Relaxed structures from a DFT study of Si2Cl6 adsorbed on bare C54-TiSi2(001)

They can include metastable forms and reference structures, such as a clean host or a free molecule. Learned potentials proposed many of the starting structures, and made any amorphous part.

A slab (6 Cl, 66 Si and 32 Ti atoms), relaxed in r2SCAN+rVV10 with the first 48 atoms held:
104
Lattice="12.5473 0 0 -1.763 12.492 0 0 0 27" pbc="T T F"
Si 4.962 0.254 5
Ti 2.242 0.781 5
Si 12.07 1.307 5
Si 9.447 1.816 5
Ti 6.727 2.342 5
Si 4.008 2.869 5
Si 1.384 3.377 5
Ti 11.212 3.904 5
Si 8.493 4.43 5
Si 5.869 4.939 5
Ti 3.15 5.465 5
Si 0.43 5.992 5
Si 10.354 6.5 5
Ti 7.635 7.027 5
Si 4.915 7.553 5
Si 2.292 8.062 5
Ti -0.428 8.588 5
Si 9.4 9.115 5
Si 6.776 9.623 5
Ti 4.057 10.15 5
Si 1.337 10.676 5
Si -1.286 11.184 5
Ti 8.542 11.711 5
Si 5.822 12.238 5
Ti 0 0 7.127
Si 9.828 0.527 7.127
Si 7.204 1.035 7.127
Ti 4.485 1.562 7.127
Si 1.765 2.088 7.127
Si 11.689 2.596 7.127
Ti 8.97 3.123 7.127
Si 6.25 3.65 7.127
Si 3.627 4.158 7.127
Ti 0.907 4.684 7.127
Si 10.735 5.211 7.127
Si 8.112 5.719 7.127
Ti 5.392 6.246 7.127
Si 2.673 6.773 7.127
Si 0.049 7.281 7.127
Ti 9.877 7.808 7.127
Si 7.157 8.334 7.127
Si 4.534 8.842 7.127
Ti 1.815 9.369 7.127
Si -0.905 9.896 7.127
Si 9.019 10.404 7.127
Ti 6.299 10.931 7.127
Si 3.58 11.457 7.127
Si 0.956 11.965 7.127
Ti 10.757 1.556 9.245
Ti 3.586 7.814 9.242
Si 5.384 9.857 9.242
Si 3.559 0.512 9.26
Si 0.926 1.006 9.323
Si 8.043 2.087 9.31
Si 5.399 2.635 9.252
Ti 2.703 3.131 9.338
Si 0.008 3.611 9.264
Si 9.923 4.136 9.297
Si 4.452 5.265 9.28
Si 1.806 5.75 9.258
Ti -0.883 6.268 9.302
Si 8.966 6.761 9.279
Si 6.334 7.259 9.264
Si 0.865 8.384 9.29
Si 10.79 8.883 9.253
Ti 8.089 9.364 9.289
Si 2.751 10.367 9.291
Ti 0.029 10.94 9.251
Si 9.851 11.484 9.276
Si 7.23 11.958 9.268
Ti 6.264 0.004 9.352
Ti 7.195 4.673 9.359
Si -0.384 4.795 11.314
Si 4.998 10.965 11.334
Si 11.232 0.263 11.367
Si 5.688 1.529 11.36
Si 3.142 1.614 11.397
Si 10.264 2.803 11.382
Ti 4.819 3.942 11.383
Si 2.147 4.619 11.379
Si 6.58 6.064 11.382
Si 3.991 6.595 11.44
Ti 1.291 7.067 11.401
Si 11.16 7.755 11.354
Si 8.587 7.95 11.375
Ti 5.881 8.562 11.398
Si 3.15 9.011 11.449
Si 0.449 9.715 11.443
Ti 10.278 10.191 11.409
Si 7.567 10.737 11.363
Ti 2.301 11.672 11.387
Ti 8.464 0.713 11.469
Ti 0.462 2.341 11.505
Ti 9.527 5.486 11.467
Si -0.43 12.149 11.459
Si 7.57 3.29 11.577
Cl 7.775 0.781 13.785
Si 8.384 3.157 13.822
Cl 9.407 5.356 13.867
Cl -0.031 2.846 14.047
Si 10.513 2.392 14.745
Cl 10.733 0.382 15.09
Cl 7.124 3.571 15.443
Cl 10.609 3.306 16.58

A slab (6 Cl, 66 Si and 32 Ti atoms), relaxed in r2SCAN+rVV10 with the first 48 atoms held:
104
Lattice="12.5473 0 0 -1.763 12.492 0 0 0 27" pbc="T T F"
Si 4.962 0.254 5
Ti 2.242 0.781 5
Si 12.07 1.307 5
Si 9.447 1.816 5
Ti 6.727 2.342 5
Si 4.008 2.869 5
Si 1.384 3.377 5
Ti 11.212 3.904 5
Si 8.493 4.43 5
Si 5.869 4.939 5
Ti 3.15 5.465 5
Si 0.43 5.992 5
Si 10.354 6.5 5
Ti 7.635 7.027 5
Si 4.915 7.553 5
Si 2.292 8.062 5
Ti -0.428 8.588 5
Si 9.4 9.115 5
Si 6.776 9.623 5
Ti 4.057 10.15 5
Si 1.337 10.676 5
Si -1.286 11.184 5
Ti 8.542 11.711 5
Si 5.822 12.238 5
Ti 0 0 7.127
Si 9.828 0.527 7.127
Si 7.204 1.035 7.127
Ti 4.485 1.562 7.127
Si 1.765 2.088 7.127
Si 11.689 2.596 7.127
Ti 8.97 3.123 7.127
Si 6.25 3.65 7.127
Si 3.627 4.158 7.127
Ti 0.907 4.684 7.127
Si 10.735 5.211 7.127
Si 8.112 5.719 7.127
Ti 5.392 6.246 7.127
Si 2.673 6.773 7.127
Si 0.049 7.281 7.127
Ti 9.877 7.808 7.127
Si 7.157 8.334 7.127
Si 4.534 8.842 7.127
Ti 1.815 9.369 7.127
Si -0.905 9.896 7.127
Si 9.019 10.404 7.127
Ti 6.299 10.931 7.127
Si 3.58 11.457 7.127
Si 0.956 11.965 7.127
Si 3.57 0.501 9.226
Si 5.368 2.616 9.25
Si 1.808 5.761 9.227
Si 10.794 8.872 9.228
Ti 8.088 9.371 9.223
Si 5.389 9.858 9.25
Si 9.86 11.438 9.242
Si 0.915 1.011 9.333
Si 8.08 2.058 9.301
Ti 2.686 3.12 9.349
Si -0.008 3.649 9.286
Si 9.838 4.214 9.271
Ti 7.175 4.687 9.3
Si 4.476 5.219 9.295
Ti -0.876 6.262 9.31
Si 8.949 6.804 9.313
Si 6.318 7.276 9.262
Ti 3.595 7.812 9.271
Si 0.876 8.366 9.272
Si 2.761 10.389 9.268
Ti 0.03 10.935 9.255
Si 7.25 11.932 9.342
Ti 4.51 12.466 9.331
Ti 10.759 1.58 9.354
Si 5.648 1.412 11.305
Si 3.13 1.568 11.325
Si 7.409 3.196 11.334
Si 2.306 4.692 11.312
Si 11.179 7.733 11.306
Si 11.172 0.07 11.422
Si 10.685 3.253 11.359
Si -0.168 4.946 11.377
Si 6.716 6.097 11.366
Si 4.138 6.508 11.392
Ti 1.389 7.081 11.379
Si 8.555 8.159 11.401
Ti 5.857 8.574 11.397
Si 3.112 9.174 11.406
Si 0.555 9.641 11.397
Ti 10.343 10.142 11.392
Si 7.657 10.561 11.426
Si 5.077 11.03 11.401
Ti 2.286 11.696 11.373
Si -0.474 12.166 11.427
Ti 8.474 0.756 11.541
Ti 4.875 3.893 11.548
Ti 9.436 5.493 11.546
Ti 0.502 2.33 11.618
Si 8.952 3.048 13.015
Si 10.757 1.505 13.147
Cl 5.498 12.351 13.496
Cl 10.138 6.028 13.696
Cl 1.295 2.546 13.758
Cl 4.743 3.868 13.788
Cl 8.32 3.359 14.939
Cl 10.959 0.927 15.118

A slab (6 Cl, 66 Si and 32 Ti atoms), relaxed in r2SCAN+rVV10 with the first 48 atoms held:
104
Lattice="12.5473 0 0 -1.763 12.492 0 0 0 27" pbc="T T F"
Si 4.962 0.254 5
Ti 2.242 0.781 5
Si 12.07 1.307 5
Si 9.447 1.816 5
Ti 6.727 2.342 5
Si 4.008 2.869 5
Si 1.384 3.377 5
Ti 11.212 3.904 5
Si 8.493 4.43 5
Si 5.869 4.939 5
Ti 3.15 5.465 5
Si 0.43 5.992 5
Si 10.354 6.5 5
Ti 7.635 7.027 5
Si 4.915 7.553 5
Si 2.292 8.062 5
Ti -0.428 8.588 5
Si 9.4 9.115 5
Si 6.776 9.623 5
Ti 4.057 10.15 5
Si 1.337 10.676 5
Si -1.286 11.184 5
Ti 8.542 11.711 5
Si 5.822 12.238 5
Ti 0 0 7.127
Si 9.828 0.527 7.127
Si 7.204 1.035 7.127
Ti 4.485 1.562 7.127
Si 1.765 2.088 7.127
Si 11.689 2.596 7.127
Ti 8.97 3.123 7.127
Si 6.25 3.65 7.127
Si 3.627 4.158 7.127
Ti 0.907 4.684 7.127
Si 10.735 5.211 7.127
Si 8.112 5.719 7.127
Ti 5.392 6.246 7.127
Si 2.673 6.773 7.127
Si 0.049 7.281 7.127
Ti 9.877 7.808 7.127
Si 7.157 8.334 7.127
Si 4.534 8.842 7.127
Ti 1.815 9.369 7.127
Si -0.905 9.896 7.127
Si 9.019 10.404 7.127
Ti 6.299 10.931 7.127
Si 3.58 11.457 7.127
Si 0.956 11.965 7.127
Ti 6.274 0 9.226
Si 3.562 0.525 9.246
Si 1.856 5.71 9.25
Ti -0.856 6.232 9.218
Si 0.901 8.326 9.242
Si 2.731 10.432 9.223
Si 0.908 1.038 9.262
Ti 10.772 1.552 9.321
Si 8.056 2.077 9.256
Si 5.417 2.576 9.316
Ti 2.682 3.115 9.304
Si -0.032 3.683 9.273
Si 9.887 4.176 9.279
Si 4.498 5.148 9.277
Si 8.957 6.75 9.258
Si 6.323 7.3 9.32
Ti 3.613 7.801 9.335
Si 10.805 8.81 9.31
Ti 8.095 9.37 9.272
Si 5.355 9.934 9.322
Ti 0.026 10.929 9.328
Si 9.874 11.401 9.295
Si 7.231 11.936 9.284
Ti 7.174 4.701 9.398
Si 3.218 1.68 11.343
Si 4.147 6.291 11.338
Si 8.602 7.99 11.296
Si 3.05 9.309 11.306
Si 0.51 9.44 11.349
Si 11.203 0.054 11.405
Ti 8.546 0.742 11.395
Si 5.837 1.213 11.419
Ti 0.401 2.373 11.371
Si 10.255 2.991 11.37
Si 7.708 3.187 11.361
Si 2.126 4.535 11.358
Si -0.408 4.988 11.388
Ti 1.4 7.023 11.365
Si 11.267 7.463 11.375
Si 4.93 11.3 11.42
Ti 2.231 11.713 11.371
Si -0.538 12.412 11.384
Ti 9.468 5.508 11.502
Si 7.582 10.564 11.514
Ti 4.947 3.842 11.579
Si 6.698 6.191 11.636
Ti 5.688 8.608 11.562
Ti 10.322 10.045 11.555
Si 8.175 9.243 13.438
Cl 4.809 8.587 13.708
Cl 4.974 3.787 13.835
Si 7.494 6.89 13.795
Cl 9.391 5.727 13.979
Cl 10.402 9.648 13.981
Cl 7.487 10.268 15.125
Cl 6.744 6.498 15.679

A slab (6 Cl, 66 Si and 32 Ti atoms), relaxed in rev-vdW-DF2 with the first 48 atoms held:
104
Lattice="12.6175 0 0 -1.7729 12.5619 0 0 0 27.1512" pbc="T T F"
Si 4.99 0.255 5.028
Ti 2.255 0.785 5.028
Si 12.138 1.314 5.028
Si 9.5 1.826 5.028
Ti 6.765 2.355 5.028
Si 4.03 2.885 5.028
Si 1.392 3.396 5.028
Ti 11.275 3.926 5.028
Si 8.541 4.455 5.028
Si 5.902 4.967 5.028
Ti 3.168 5.496 5.028
Si 0.432 6.026 5.028
Si 10.412 6.536 5.028
Ti 7.678 7.066 5.028
Si 4.942 7.595 5.028
Si 2.305 8.107 5.028
Ti -0.43 8.636 5.028
Si 9.453 9.166 5.028
Si 6.814 9.677 5.028
Ti 4.08 10.207 5.028
Si 1.344 10.736 5.028
Si -1.293 11.247 5.028
Ti 8.59 11.777 5.028
Si 5.855 12.306 5.028
Ti 0 0 7.167
Si 9.883 0.53 7.167
Si 7.244 1.041 7.167
Ti 4.51 1.571 7.167
Si 1.775 2.1 7.167
Si 11.755 2.611 7.167
Ti 9.02 3.141 7.167
Si 6.285 3.67 7.167
Si 3.647 4.181 7.167
Ti 0.912 4.71 7.167
Si 10.795 5.24 7.167
Si 8.157 5.751 7.167
Ti 5.422 6.281 7.167
Si 2.688 6.811 7.167
Si 0.049 7.322 7.167
Ti 9.932 7.852 7.167
Si 7.197 8.381 7.167
Si 4.559 8.892 7.167
Ti 1.825 9.421 7.167
Si -0.91 9.951 7.167
Si 9.069 10.462 7.167
Ti 6.334 10.992 7.167
Si 3.6 11.521 7.167
Si 0.961 12.032 7.167
Si 3.601 0.503 9.282
Si 5.426 2.612 9.291
Si 0.004 3.65 9.337
Si 4.497 5.277 9.313
Si 1.8 5.785 9.296
Si 9.011 6.841 9.344
Si 6.35 7.321 9.287
Ti 3.607 7.857 9.32
Si 0.873 8.416 9.327
Si 10.85 8.921 9.319
Ti 8.13 9.422 9.288
Si 5.423 9.915 9.287
Si 2.76 10.439 9.319
Ti 0.038 10.988 9.289
Si 9.914 11.541 9.326
Si 7.273 12.004 9.348
Si 0.921 1.012 9.364
Ti 10.808 1.582 9.39
Si 8.112 2.074 9.362
Ti 2.722 3.139 9.406
Si 9.953 4.182 9.352
Ti 7.236 4.699 9.42
Ti 11.727 6.297 9.358
Ti 4.539 12.553 9.381
Si 11.383 0.21 11.449
Si 5.799 1.499 11.405
Si 3.252 1.616 11.399
Ti 4.895 3.94 11.4
Si 2.18 4.673 11.409
Si -0.399 4.837 11.443
Si 6.644 6.147 11.399
Ti 1.303 7.099 11.444
Si 11.181 7.735 11.435
Ti 5.879 8.609 11.439
Si 5.02 11.033 11.386
Ti 2.3 11.748 11.425
Ti 8.5 0.688 11.547
Ti 9.499 5.54 11.478
Si 4.073 6.513 11.467
Si 8.579 8.144 11.464
Si 3.079 9.172 11.469
Si 0.466 9.718 11.48
Ti 10.379 10.247 11.481
Si 7.658 10.686 11.46
Si -0.377 12.23 11.482
Ti 0.575 2.346 11.6
Si 7.609 3.276 11.591
Si 10.487 2.904 11.656
Cl 7.91 0.657 13.797
Cl 1.364 2.346 13.755
Si 8.157 3.49 13.898
Cl 8.701 5.694 13.857
Si 10.435 2.781 14.057
Cl 11.511 4.328 14.956
Cl 10.893 1.111 15.198
Cl 6.726 3.531 15.42

A slab (6 Cl, 66 Si and 32 Ti atoms), relaxed in vdW-DF2 with the first 48 atoms held:
104
Lattice="12.8861 0 0 -1.8106 12.8293 0 0 0 27.729" pbc="T T F"
Si 5.096 0.261 5.135
Ti 2.303 0.802 5.135
Si 12.396 1.342 5.135
Si 9.702 1.865 5.135
Ti 6.909 2.405 5.135
Si 4.116 2.946 5.135
Si 1.421 3.468 5.135
Ti 11.515 4.009 5.135
Si 8.722 4.55 5.135
Si 6.028 5.072 5.135
Ti 3.235 5.613 5.135
Si 0.442 6.154 5.135
Si 10.634 6.676 5.135
Ti 7.841 7.217 5.135
Si 5.048 7.757 5.135
Si 2.354 8.28 5.135
Ti -0.44 8.82 5.135
Si 9.654 9.361 5.135
Si 6.959 9.883 5.135
Ti 4.166 10.424 5.135
Si 1.373 10.964 5.135
Si -1.321 11.486 5.135
Ti 8.773 12.027 5.135
Si 5.979 12.568 5.135
Ti 0 0 7.319
Si 10.093 0.541 7.319
Si 7.399 1.063 7.319
Ti 4.606 1.604 7.319
Si 1.813 2.144 7.319
Si 12.005 2.666 7.319
Ti 9.212 3.207 7.319
Si 6.419 3.749 7.319
Si 3.725 4.27 7.319
Ti 0.931 4.811 7.319
Si 11.025 5.352 7.319
Si 8.331 5.873 7.319
Ti 5.538 6.415 7.319
Si 2.745 6.956 7.319
Si 0.05 7.478 7.319
Ti 10.144 8.019 7.319
Si 7.35 8.559 7.319
Si 4.656 9.081 7.319
Ti 1.864 9.622 7.319
Si -0.929 10.163 7.319
Si 9.262 10.685 7.319
Ti 6.469 11.226 7.319
Si 3.677 11.766 7.319
Si 0.982 12.288 7.319
Si 4.56 5.399 9.384
Ti 11.017 1.622 9.517
Si 8.329 2.177 9.513
Si 5.422 2.738 9.452
Si -0.014 3.757 9.471
Si 1.894 5.767 9.5
Ti -0.894 6.428 9.487
Si 6.487 7.462 9.489
Ti 3.715 8.011 9.535
Si 1.05 8.496 9.475
Si 10.99 9.081 9.504
Ti 8.299 9.637 9.515
Si 5.5 10.237 9.488
Si 2.816 10.622 9.543
Si 10.149 11.8 9.485
Si 7.348 12.311 9.502
Ti 6.379 0.097 9.619
Si 3.595 0.554 9.557
Si 1.029 1.009 9.578
Ti 2.778 3.14 9.556
Si 10.038 4.347 9.603
Ti 7.295 4.803 9.566
Si 9.251 6.929 9.612
Ti 0.034 11.184 9.62
Si -0.408 8.648 11.386
Si 6.936 2.662 11.462
Si -0.368 5.016 11.539
Si 11.487 0.115 11.607
Si 10.627 3.082 11.629
Ti 4.793 4.335 11.57
Si 6.896 6.37 11.638
Ti 1.689 7.083 11.6
Ti 6.188 8.933 11.575
Ti 10.534 10.444 11.646
Si 7.767 11.149 11.613
Si 5.166 11.387 11.642
Ti 8.833 0.836 11.706
Si 4.593 1.699 11.718
Ti 0.292 2.421 11.666
Si 2.059 4.437 11.715
Si 8.923 8.178 11.695
Ti 2.337 11.934 11.657
Si -0.693 12.788 11.839
Si 3.389 9.42 11.87
Ti 9.858 5.701 11.982
Si 4.311 7.251 12.163
Si 0.171 10.757 12.537
Si 8.743 3.49 12.99
Cl 10.607 6.096 14.168
Cl 8.635 0.328 14.413
Cl 0.275 2.772 14.421
Si 9.4 2.332 14.938
Cl 10.313 12.574 15.527
Si 11.675 1.781 15.641
Cl 8.437 2.802 16.745
Cl 12.1 2.463 17.552

A slab (6 Cl, 66 Si and 32 Ti atoms), relaxed in optB88-vdW with the first 48 atoms held:
104
Lattice="12.6778 0 0 -1.7814 12.6219 0 0 0 27.2808" pbc="T T F"
Si 5.014 0.257 5.052
Ti 2.265 0.789 5.052
Si 12.195 1.321 5.052
Si 9.545 1.835 5.052
Ti 6.797 2.366 5.052
Si 4.05 2.899 5.052
Si 1.398 3.412 5.052
Ti 11.329 3.945 5.052
Si 8.581 4.476 5.052
Si 5.93 4.99 5.052
Ti 3.183 5.522 5.052
Si 0.434 6.054 5.052
Si 10.462 6.568 5.052
Ti 7.714 7.1 5.052
Si 4.966 7.632 5.052
Si 2.316 8.146 5.052
Ti -0.433 8.677 5.052
Si 9.498 9.21 5.052
Si 6.847 9.723 5.052
Ti 4.099 10.256 5.052
Si 1.351 10.787 5.052
Si -1.299 11.3 5.052
Ti 8.631 11.833 5.052
Si 5.883 12.365 5.052
Ti 0 0 7.201
Si 9.93 0.532 7.201
Si 7.279 1.046 7.201
Ti 4.532 1.578 7.201
Si 1.783 2.11 7.201
Si 11.811 2.623 7.201
Ti 9.063 3.156 7.201
Si 6.315 3.688 7.201
Si 3.665 4.201 7.201
Ti 0.916 4.733 7.201
Si 10.847 5.265 7.201
Si 8.196 5.779 7.201
Ti 5.448 6.311 7.201
Si 2.701 6.843 7.201
Si 0.049 7.357 7.201
Ti 9.98 7.889 7.201
Si 7.231 8.421 7.201
Si 4.581 8.934 7.201
Ti 1.834 9.466 7.201
Si -0.914 9.999 7.201
Si 9.113 10.512 7.201
Ti 6.364 11.045 7.201
Si 3.617 11.576 7.201
Si 0.966 12.089 7.201
Si 3.625 0.496 9.322
Si 5.444 2.632 9.331
Si 1.803 5.817 9.338
Si 6.379 7.35 9.329
Ti 3.622 7.896 9.332
Ti 8.169 9.47 9.347
Si 5.451 9.96 9.324
Ti 0.039 11.036 9.319
Si 0.932 1.004 9.413
Ti 10.859 1.589 9.432
Si 8.149 2.091 9.406
Si 0.016 3.656 9.375
Si 9.999 4.195 9.385
Si 4.511 5.325 9.361
Ti 11.78 6.324 9.415
Si 9.058 6.863 9.372
Si 0.876 8.463 9.373
Si 10.898 8.967 9.353
Si 2.774 10.469 9.372
Si 9.961 11.609 9.365
Si 7.299 12.076 9.38
Ti 4.557 12.614 9.429
Ti 2.739 3.154 9.458
Ti 7.267 4.726 9.46
Si 3.289 1.598 11.448
Ti 4.891 3.972 11.434
Si 6.627 6.162 11.449
Si 5.037 11.063 11.432
Si 11.461 0.22 11.497
Si 5.818 1.535 11.453
Si 2.189 4.721 11.464
Si -0.383 4.816 11.485
Ti 9.56 5.553 11.495
Ti 1.289 7.141 11.486
Si 11.223 7.812 11.481
Si 8.642 8.109 11.486
Ti 5.934 8.652 11.477
Si 0.468 9.802 11.545
Ti 10.41 10.301 11.506
Si 7.663 10.807 11.483
Ti 2.329 11.787 11.466
Ti 8.514 0.698 11.586
Ti 0.605 2.349 11.649
Si 7.62 3.31 11.647
Si 4.048 6.645 11.554
Si 3.15 9.111 11.558
Si -0.358 12.234 11.551
Si 10.573 2.9 11.73
Cl 7.941 0.663 13.848
Cl 1.353 2.32 13.822
Cl 8.759 5.72 13.897
Si 8.2 3.525 13.951
Si 10.471 2.802 14.124
Cl 11.563 4.343 15.019
Cl 10.92 1.13 15.267
Cl 6.765 3.565 15.472

The free adsorbate (6 Cl and 2 Si atoms), relaxed in optB88-vdW:
8
pbc="F F F"
Si 0.221 0.957 0.631
Cl -0.431 -0.436 -2.602
Si -0.221 -0.957 -0.631
Cl 1.335 -2.275 -0.431
Cl -1.951 -1.827 0.038
Cl -1.33 2.281 0.421
Cl 0.419 0.435 2.603
Cl 1.958 1.821 -0.03

A slab (6 Cl, 66 Si and 32 Ti atoms), relaxed in rev-vdW-DF2 with the first 48 atoms held:
104
Lattice="12.6175 0 0 -1.7729 12.5619 0 0 0 27.1512" pbc="T T F"
Si 4.99 0.255 5.028
Ti 2.255 0.785 5.028
Si 12.138 1.314 5.028
Si 9.5 1.826 5.028
Ti 6.765 2.355 5.028
Si 4.03 2.885 5.028
Si 1.392 3.396 5.028
Ti 11.275 3.926 5.028
Si 8.541 4.455 5.028
Si 5.902 4.967 5.028
Ti 3.168 5.496 5.028
Si 0.432 6.026 5.028
Si 10.412 6.536 5.028
Ti 7.678 7.066 5.028
Si 4.942 7.595 5.028
Si 2.305 8.107 5.028
Ti -0.43 8.636 5.028
Si 9.453 9.166 5.028
Si 6.814 9.677 5.028
Ti 4.08 10.207 5.028
Si 1.344 10.736 5.028
Si -1.293 11.247 5.028
Ti 8.59 11.777 5.028
Si 5.855 12.306 5.028
Ti 0 0 7.167
Si 9.883 0.53 7.167
Si 7.244 1.041 7.167
Ti 4.51 1.571 7.167
Si 1.775 2.1 7.167
Si 11.755 2.611 7.167
Ti 9.02 3.141 7.167
Si 6.285 3.67 7.167
Si 3.647 4.181 7.167
Ti 0.912 4.71 7.167
Si 10.795 5.24 7.167
Si 8.157 5.751 7.167
Ti 5.422 6.281 7.167
Si 2.688 6.811 7.167
Si 0.049 7.322 7.167
Ti 9.932 7.852 7.167
Si 7.197 8.381 7.167
Si 4.559 8.892 7.167
Ti 1.825 9.421 7.167
Si -0.91 9.951 7.167
Si 9.069 10.462 7.167
Ti 6.334 10.992 7.167
Si 3.6 11.521 7.167
Si 0.961 12.032 7.167
Si 3.593 0.511 9.28
Si 5.397 2.617 9.307
Si 0.013 3.674 9.328
Si 9.884 4.23 9.296
Ti 7.212 4.706 9.34
Si 4.512 5.238 9.342
Si 1.817 5.787 9.278
Si 8.995 6.85 9.344
Si 6.34 7.307 9.32
Ti 3.614 7.852 9.325
Si 0.884 8.408 9.323
Si 10.855 8.906 9.293
Ti 8.13 9.427 9.281
Si 5.435 9.91 9.293
Si 2.764 10.449 9.313
Ti 0.026 11 9.315
Si 9.921 11.508 9.292
Si 0.912 1.024 9.38
Ti 10.822 1.588 9.399
Si 8.139 2.069 9.361
Ti 2.705 3.135 9.395
Ti -0.885 6.306 9.373
Si 7.271 12.009 9.398
Ti 4.534 12.543 9.373
Si 5.715 1.41 11.39
Si 3.165 1.595 11.398
Si 7.475 3.252 11.399
Si 10.776 3.292 11.378
Si 2.326 4.699 11.382
Si -0.161 4.996 11.431
Si 6.776 6.11 11.442
Si 4.187 6.525 11.449
Ti 1.412 7.119 11.426
Ti 5.891 8.617 11.449
Ti 10.406 10.202 11.438
Si 5.069 11.064 11.41
Ti 2.304 11.766 11.421
Si 11.223 0.087 11.501
Ti 9.465 5.511 11.517
Si 11.192 7.708 11.468
Si 8.636 8.194 11.456
Si 3.105 9.234 11.465
Si 0.543 9.685 11.47
Si 7.698 10.64 11.497
Si -0.485 12.263 11.489
Ti 8.508 0.775 11.642
Ti 4.917 3.908 11.599
Ti 0.518 2.358 11.664
Si 9.059 3.218 13.072
Si 10.829 1.568 13.22
Cl 10.642 6.32 13.534
Cl 7.45 0.138 13.675
Cl 1.334 2.589 13.801
Cl 4.81 3.88 13.843
Cl 8.508 3.619 15.028
Cl 11.02 1.013 15.217

A slab (6 Cl, 66 Si and 32 Ti atoms), relaxed in vdW-DF2 with the first 48 atoms held:
104
Lattice="12.8861 0 0 -1.8106 12.8293 0 0 0 27.729" pbc="T T F"
Si 5.096 0.261 5.135
Ti 2.303 0.802 5.135
Si 12.396 1.342 5.135
Si 9.702 1.865 5.135
Ti 6.909 2.405 5.135
Si 4.116 2.946 5.135
Si 1.421 3.468 5.135
Ti 11.515 4.009 5.135
Si 8.722 4.55 5.135
Si 6.028 5.072 5.135
Ti 3.235 5.613 5.135
Si 0.442 6.154 5.135
Si 10.634 6.676 5.135
Ti 7.841 7.217 5.135
Si 5.048 7.757 5.135
Si 2.354 8.28 5.135
Ti -0.44 8.82 5.135
Si 9.654 9.361 5.135
Si 6.959 9.883 5.135
Ti 4.166 10.424 5.135
Si 1.373 10.964 5.135
Si -1.321 11.486 5.135
Ti 8.773 12.027 5.135
Si 5.979 12.568 5.135
Ti 0 0 7.319
Si 10.093 0.541 7.319
Si 7.399 1.063 7.319
Ti 4.606 1.604 7.319
Si 1.813 2.144 7.319
Si 12.005 2.666 7.319
Ti 9.212 3.207 7.319
Si 6.419 3.749 7.319
Si 3.725 4.27 7.319
Ti 0.931 4.811 7.319
Si 11.025 5.352 7.319
Si 8.331 5.873 7.319
Ti 5.538 6.415 7.319
Si 2.745 6.956 7.319
Si 0.05 7.478 7.319
Ti 10.144 8.019 7.319
Si 7.35 8.559 7.319
Si 4.656 9.081 7.319
Ti 1.864 9.622 7.319
Si -0.929 10.163 7.319
Si 9.262 10.685 7.319
Ti 6.469 11.226 7.319
Si 3.677 11.766 7.319
Si 0.982 12.288 7.319
Si 1.867 5.893 9.444
Ti 8.303 9.642 9.447
Si 3.656 0.539 9.451
Si 5.5 2.659 9.487
Si 0.034 3.746 9.527
Si 10.077 4.339 9.533
Si 4.641 5.325 9.519
Si 6.488 7.444 9.49
Ti 3.702 8.004 9.547
Si 0.911 8.598 9.481
Si 11.067 9.113 9.456
Si 5.563 10.115 9.455
Si 2.816 10.656 9.482
Ti 0.022 11.249 9.542
Si 10.114 11.777 9.465
Si 0.906 1.078 9.57
Ti 11.051 1.635 9.609
Si 8.362 2.092 9.594
Ti 2.774 3.203 9.586
Ti 7.379 4.778 9.564
Ti -0.884 6.443 9.558
Si 9.22 7.024 9.586
Si 7.418 12.242 9.583
Ti 4.621 12.795 9.557
Si 5.757 1.425 11.593
Si 3.209 1.6 11.609
Si 7.581 3.158 11.643
Si 11.014 3.444 11.642
Si 2.439 4.856 11.585
Si 7.058 6.327 11.647
Ti 1.447 7.257 11.574
Si 11.496 8.004 11.585
Ti 6.019 8.787 11.618
Ti 10.622 10.455 11.605
Si 5.104 11.201 11.586
Ti 2.315 12.014 11.568
Si -0.083 5.069 11.656
Si 4.41 6.574 11.651
Si 3.12 9.507 11.699
Si 0.579 9.761 11.681
Si 7.846 10.861 11.724
Si -0.618 12.644 11.686
Si 11.355 0.072 11.754
Ti 5.031 3.964 11.817
Ti 9.75 5.721 11.824
Si 8.735 8.559 11.795
Ti 8.574 0.637 11.906
Ti 0.525 2.428 11.942
Si 9.257 3.029 13.296
Si 11.103 1.508 13.569
Cl 7.666 0.074 14.049
Cl 10.348 6.269 14.034
Cl 1.303 2.721 14.13
Cl 4.967 3.96 14.113
Cl 8.611 3.517 15.226
Cl 11.26 0.785 15.546
